Relaxed structures from a DFT study of BF3 adsorbed on bare β-Ga2O3(010)

They can include metastable forms and reference structures, such as a clean host or a free molecule. Learned potentials proposed many of the starting structures, and made any amorphous part.

A slab (BF3Ga48O72), relaxed in r2SCAN+rVV10 with the first 40 atoms held:
124
Lattice="11.595 0 0 -2.9132 11.8541 0 0 0 25" pbc="T T F"
O 1.456 0.069 5.014
O 7.253 0.069 5.014
O 1.499 3.641 5.036
O 7.296 3.641 5.036
O 4.134 3.983 5
O 9.931 3.983 5
O -1.263 7.878 5.001
O 4.535 7.878 5.001
O 1.372 8.219 5.035
O 7.17 8.219 5.035
O 1.415 11.791 5.014
O 7.213 11.791 5.014
Ga 1.415 1.8 5.404
Ga 7.213 1.8 5.404
Ga -0.049 4.481 5.366
Ga 5.748 4.481 5.366
Ga 2.92 7.38 5.366
Ga 8.718 7.38 5.366
Ga 1.456 10.06 5.404
Ga 7.253 10.06 5.404
Ga 4.34 0.983 6.488
Ga 10.137 0.983 6.488
Ga 3.006 4.064 6.47
Ga 8.803 4.064 6.47
Ga -0.135 7.796 6.471
Ga 5.663 7.796 6.471
Ga -1.469 10.877 6.488
Ga 4.329 10.877 6.488
O 0.099 5.854 6.574
O 5.896 5.854 6.574
O 2.772 6.006 6.574
O 8.57 6.006 6.574
O 0.068 2.008 6.723
O 5.866 2.008 6.723
O 2.818 2.07 6.684
O 8.616 2.07 6.684
O 0.053 9.79 6.684
O 5.85 9.79 6.684
O 2.803 9.852 6.723
O 8.6 9.852 6.723
O 4.19 4.074 8.039
O 4.294 0.025 8.102
O 7.299 0.002 8.095
O 1.568 3.888 8.113
O 7.347 3.879 8.112
O 9.968 4.081 8.079
O -1.313 7.766 8.074
O 4.488 7.793 8.055
O 1.294 7.976 8.123
O 7.12 7.975 8.144
O -1.427 11.825 8.131
O 7.171 11.844 8.06
Ga 1.345 1.887 8.224
Ga 7.128 1.902 8.249
Ga 0.005 4.911 8.205
Ga 5.802 4.921 8.179
Ga 8.668 6.91 8.212
Ga 2.859 6.961 8.187
Ga 7.36 9.944 8.236
Ga 1.528 9.964 8.234
Ga 10.147 1.03 9.53
Ga 8.741 4 9.542
Ga 3.01 4.069 9.515
Ga 4.326 1.034 9.629
O 2.779 2.1 9.648
O 8.6 2.084 9.629
Ga -0.132 7.808 9.575
Ga 5.658 7.834 9.554
Ga 4.336 10.87 9.62
O 5.953 1.871 9.744
O 0.135 1.956 9.699
O -0.023 5.877 9.749
O 5.855 5.932 9.679
O 8.658 5.891 9.743
O 2.783 5.953 9.697
O 0.114 9.795 9.675
O 5.896 9.823 9.695
O 2.749 9.961 9.695
O 8.504 10.018 9.734
Ga -1.445 10.816 9.698
O 4.237 3.978 11.014
O 7.273 3.864 11.099
O -1.397 7.933 11.065
O 4.399 7.874 11.054
O 1.301 7.984 11.112
O 7.132 7.986 11.108
O 1.595 0.046 11.191
O 4.256 0.032 11.178
O 10.037 0.213 11.185
Ga 1.425 1.944 11.214
O 1.463 3.876 11.187
Ga 1.54 9.972 11.249
O 10.111 3.738 11.319
Ga 5.754 4.978 11.278
Ga 2.837 6.912 11.325
Ga 8.671 6.947 11.312
Ga 7.282 9.99 11.271
O 4.418 11.801 11.253
Ga 6.965 1.871 11.419
Ga -0.037 4.984 11.393
Ga 10.092 1.827 12.155
Ga 2.965 4.103 12.39
Ga 5.721 7.714 12.397
Ga -0.115 7.817 12.431
Ga 4.272 10.41 12.445
Ga 8.567 4.173 12.461
Ga 4.256 1.151 12.649
O 2.805 2.266 12.7
O 2.693 9.761 12.691
O 8.417 10.031 12.689
Ga -2.35 11.564 12.686
O 0.175 1.56 12.784
O 5.814 1.945 12.823
O 8.501 2.341 12.837
O 2.868 5.836 12.778
O 8.674 5.897 12.783
O 5.812 5.979 12.777
O -0.04 6.076 12.824
O 5.798 9.542 12.765
O 0.062 9.638 12.807
F 1.066 11.551 13.911
B 0.107 10.395 13.99
F -1.146 11.223 14.145
F 0.315 9.75 15.142
